Relaxed crystal structures

SnGe6As2 (P-3m1), relaxed in r2SCAN+rVV10:
{"group": "P-3m1", "cell": {"a": 3.935, "c": 15.476}, "sites": [["Sn", "1a", 0, 0, 0], ["As", "2d", "1/3", "2/3", 0.1277], ["Ge", "2d", "2/3", "1/3", 0.2055], ["Ge", "2d", "2/3", "1/3", 0.3659], ["Ge", "2c", 0, 0, 0.4204]]}

SnGe6As (P-3m1), relaxed in r2SCAN+rVV10:
{"group": "P-3m1", "cell": {"a": 4.049, "c": 26.82}, "sites": [["Sn", "2d", "1/3", "2/3", 0.0426], ["As", "2c", 0, 0, 0.0916], ["Ge", "2c", 0, 0, 0.1825], ["Ge", "2d", "2/3", "1/3", 0.2117], ["Ge", "2d", "2/3", "1/3", 0.3033], ["Ge", "2d", "1/3", "2/3", 0.3331], ["Ge", "2d", "1/3", "2/3", 0.4246], ["Ge", "2c", 0, 0, 0.4543]]}

SnGe6As (P-3m1), relaxed in r2SCAN:
{"group": "P-3m1", "cell": {"a": 4.066, "c": 26.981}, "sites": [["Sn", "2d", "1/3", "2/3", 0.044], ["As", "2c", 0, 0, 0.0926], ["Ge", "2c", 0, 0, 0.1832], ["Ge", "2d", "2/3", "1/3", 0.2123], ["Ge", "2d", "2/3", "1/3", 0.3037], ["Ge", "2d", "1/3", "2/3", 0.3334], ["Ge", "2d", "1/3", "2/3", 0.4247], ["Ge", "2c", 0, 0, 0.4544]]}

Ge7As (P-3m1), relaxed in r2SCAN+rVV10:
{"group": "P-3m1", "cell": {"a": 3.988, "c": 26.178}, "sites": [["Ge", "2d", "1/3", "2/3", 0.0371], ["As", "2c", 0, 0, 0.0799], ["Ge", "2c", 0, 0, 0.1725], ["Ge", "2d", "2/3", "1/3", 0.2033], ["Ge", "2d", "2/3", "1/3", 0.297], ["Ge", "2d", "1/3", "2/3", 0.3284], ["Ge", "2d", "1/3", "2/3", 0.4219], ["Ge", "2c", 0, 0, 0.4532]]}

SnGe8As (R-3m), relaxed in r2SCAN+rVV10:
{"group": "R-3m", "cell": {"a": 4.035, "c": 100.139}, "sites": [["Sn", "6c", 0, 0, 0.322], ["As", "6c", 0, 0, 0.0246], ["Ge", "6c", 0, 0, 0.049], ["Ge", "6c", 0, 0, 0.3902], ["Ge", "6c", 0, 0, 0.4147], ["Ge", "6c", 0, 0, 0.2439], ["Ge", "6c", 0, 0, 0.2194], ["Ge", "6c", 0, 0, 0.1219], ["Ge", "6c", 0, 0, 0.1464], ["Ge", "6c", 0, 0, 0.4878]]}

HgSn2Ge12As2 (P-3m1), relaxed in r2SCAN+rVV10:
{"group": "P-3m1", "cell": {"a": 4.016, "c": 29.154}, "sites": [["Hg", "1a", 0, 0, 0], ["Sn", "2d", "1/3", "2/3", 0.0749], ["As", "2c", 0, 0, 0.1227], ["Ge", "2c", 0, 0, 0.2066], ["Ge", "2d", "2/3", "1/3", 0.2341], ["Ge", "2d", "2/3", "1/3", 0.3182], ["Ge", "2d", "1/3", "2/3", 0.3461], ["Ge", "2d", "1/3", "2/3", 0.4302], ["Ge", "2c", 0, 0, 0.458]]}

SnGe8As (P-3m1), relaxed in r2SCAN+rVV10:
{"group": "P-3m1", "cell": {"a": 4.019, "c": 33.968}, "sites": [["Sn", "2d", "1/3", "2/3", 0.0409], ["As", "2d", "2/3", "1/3", 0.0809], ["Ge", "2d", "2/3", "1/3", 0.1524], ["Ge", "2c", 0, 0, 0.1758], ["Ge", "2c", 0, 0, 0.248], ["Ge", "2d", "1/3", "2/3", 0.2719], ["Ge", "2d", "1/3", "2/3", 0.3441], ["Ge", "2d", "2/3", "1/3", 0.3679], ["Ge", "2d", "2/3", "1/3", 0.4401], ["Ge", "2c", 0, 0, 0.4639]]}

SnGe17As2 (R3m), relaxed in r2SCAN+rVV10:
{"group": "R3m", "cell": {"a": 4.007, "c": 99.597}, "sites": [["Sn", "3a", 0, 0, -0.0001], ["As", "3a", 0, 0, 0.3466], ["Ge", "3a", 0, 0, 0.371], ["Ge", "3a", 0, 0, 0.7123], ["Ge", "3a", 0, 0, 0.737], ["Ge", "3a", 0, 0, 0.0785], ["Ge", "3a", 0, 0, 0.1031], ["Ge", "3a", 0, 0, 0.4446], ["Ge", "3a", 0, 0, 0.4692], ["Ge", "3a", 0, 0, 0.8107], ["Ge", "3a", 0, 0, 0.8353], ["Ge", "3a", 0, 0, 0.1768], ["Ge", "3a", 0, 0, 0.2014], ["Ge", "3a", 0, 0, 0.5429], ["Ge", "3a", 0, 0, 0.5675], ["Ge", "3a", 0, 0, 0.909], ["Ge", "3a", 0, 0, 0.9337], ["Ge", "3a", 0, 0, 0.2751], ["Ge", "3a", 0, 0, 0.2997], ["As", "3a", 0, 0, 0.6434]]}

Ge9As (R3m), relaxed in r2SCAN+rVV10:
{"group": "R3m", "cell": {"a": 3.984, "c": 98.513}, "sites": [["Ge", "3a", 0, 0, 0], ["As", "3a", 0, 0, 0.3446], ["Ge", "3a", 0, 0, 0.3693], ["Ge", "3a", 0, 0, 0.7108], ["Ge", "3a", 0, 0, 0.7357], ["Ge", "3a", 0, 0, 0.0774], ["Ge", "3a", 0, 0, 0.1022], ["Ge", "3a", 0, 0, 0.4439], ["Ge", "3a", 0, 0, 0.4688], ["Ge", "3a", 0, 0, 0.8105], ["Ge", "3a", 0, 0, 0.8353], ["Ge", "3a", 0, 0, 0.177], ["Ge", "3a", 0, 0, 0.2018], ["Ge", "3a", 0, 0, 0.5435], ["Ge", "3a", 0, 0, 0.5684], ["Ge", "3a", 0, 0, 0.91], ["Ge", "3a", 0, 0, 0.9349], ["Ge", "3a", 0, 0, 0.2766], ["Ge", "3a", 0, 0, 0.3014], ["As", "3a", 0, 0, 0.6453]]}

SnGe17As2 (R3m), relaxed in r2SCAN+rVV10:
{"group": "R3m", "cell": {"a": 3.991, "c": 100.975}, "sites": [["As", "3a", 0, 0, 0], ["Sn", "3a", 0, 0, 0.3455], ["Ge", "3a", 0, 0, 0.3717], ["Ge", "3a", 0, 0, 0.7132], ["Ge", "3a", 0, 0, 0.7374], ["Ge", "3a", 0, 0, 0.0789], ["Ge", "3a", 0, 0, 0.1031], ["Ge", "3a", 0, 0, 0.4446], ["Ge", "3a", 0, 0, 0.4688], ["Ge", "3a", 0, 0, 0.8103], ["Ge", "3a", 0, 0, 0.8345], ["Ge", "3a", 0, 0, 0.176], ["Ge", "3a", 0, 0, 0.2002], ["Ge", "3a", 0, 0, 0.5417], ["Ge", "3a", 0, 0, 0.5659], ["Ge", "3a", 0, 0, 0.9074], ["Ge", "3a", 0, 0, 0.9316], ["Ge", "3a", 0, 0, 0.273], ["Ge", "3a", 0, 0, 0.2973], ["As", "3a", 0, 0, 0.6409]]}

SnGe17As2 (I-4), relaxed in r2SCAN+rVV10:
{"group": "I-4", "cell": {"a": 25.625, "c": 5.68}, "sites": [["As", "8g", 0.0416, 0.0515, 0.2425], ["As", "8g", 0.9575, 0.4463, 0.0167], ["Sn", "8g", 0.097, 0.1216, 0.0218], ["Ge", "8g", 0.1495, 0.1866, 0.2774], ["Ge", "8g", 0.1958, 0.245, 0.0096], ["Ge", "8g", 0.2434, 0.306, 0.2626], ["Ge", "8g", 0.2909, 0.3669, 0.0108], ["Ge", "8g", 0.3396, 0.4296, 0.25], ["Ge", "8g", 0.392, 0.4881, 0.0017], ["Ge", "8g", 0.5338, 0.6719, 0.2456], ["Ge", "8g", 0.5848, 0.7337, 0.0104], ["Ge", "8g", 0.6327, 0.7939, 0.2668], ["Ge", "8g", 0.6809, 0.8532, 0.0101], ["Ge", "8g", 0.7294, 0.9142, 0.2559], ["Ge", "8g", 0.7776, 0.9755, 0.0029], ["Ge", "8g", 0.0252, 0.2821, 0.25], ["Ge", "8g", 0.0724, 0.3451, 0.0095], ["Ge", "8g", 0.1199, 0.4049, 0.2704], ["Ge", "8g", 0.1686, 0.4639, 0.0065], ["Ge", "8g", 0.512, 0.8929, 0.2485]]}
